Relaxed structures: Fd-3m TiW(100) [bcc (100)] on I4/mmm Ca4Sb2O(001)

1 cell of TiW(100) on 1 of Ca4Sb2O(001), with [01-1] along [010]; the film is strained by +4.3% and +4.3% in the plane and −4.9% along its normal. The learned potential PET-MAD placed the film on the substrate, for up to three pairs of terminations. DFT then relaxed up to 6 Å on each side of the interface, with the rest of the substrate held and the rest of the film rigid, and the same atoms of each slab alone.

The interface (12 Ca, 3 O, 6 Sb, 8 Ti and 8 W atoms), relaxed in r2SCAN+rVV10:
37
Lattice="4.679 0 0 0 4.679 0 0 0 48" pbc="T T F"
Ca 0 0 7.184
Sb 2.336 2.341 7.42
Ca 0.001 2.338 9.71
O 0 4.677 9.653
Ca 2.338 4.676 9.709
Sb 2.339 2.339 11.977
Ca 0 0 12.399
Ca 2.339 2.339 15.153
Sb 0 0 15.575
Ca 2.339 0 17.839
Ca 0 2.339 17.839
O 2.339 2.339 17.839
Sb 0 0 20.103
Ca 2.339 2.339 20.525
Ca 0 0 23.279
Sb 2.339 2.339 23.701
O 4.677 0 25.915
Ca 4.678 2.339 25.937
Ca 2.337 0 25.954
Ca 4.675 0 28.341
Sb 2.336 2.339 28.483
W 2.333 0 30.42
Ti 4.676 2.339 30.372
W 4.674 0 31.698
Ti 2.335 2.34 31.7
Ti 2.334 0.001 33.226
W 4.674 2.34 33.251
Ti 4.673 0.001 34.749
W 2.334 2.34 34.744
W 2.334 0.001 36.221
Ti 4.673 2.34 36.221
W 4.672 0 37.722
Ti 2.333 2.338 37.749
W 4.674 2.339 39.279
Ti 2.334 4.676 39.298
W 2.34 2.334 40.53
Ti 4.668 0.005 40.732

The strained slab of Fd-3m TiW(100) [bcc (100)] alone (8 Ti and 8 W atoms), relaxed in r2SCAN+rVV10:
16
Lattice="4.679 0 0 0 4.679 0 0 0 24" pbc="T T F"
Ti 4.673 2.344 6.763
W 2.335 0.003 7.019
Ti 2.334 2.343 8.15
W 4.674 0.004 8.231
Ti 2.335 0.004 9.711
W 4.674 2.343 9.745
W 2.334 2.343 11.25
Ti 4.675 0.004 11.28
W 2.334 0.004 12.749
Ti 4.673 2.343 12.749
W 4.673 0.003 14.25
Ti 2.334 2.341 14.277
Ti 2.335 0 15.826
W 4.675 2.341 15.807
W 2.34 2.337 17.058
Ti 4.669 0.008 17.26
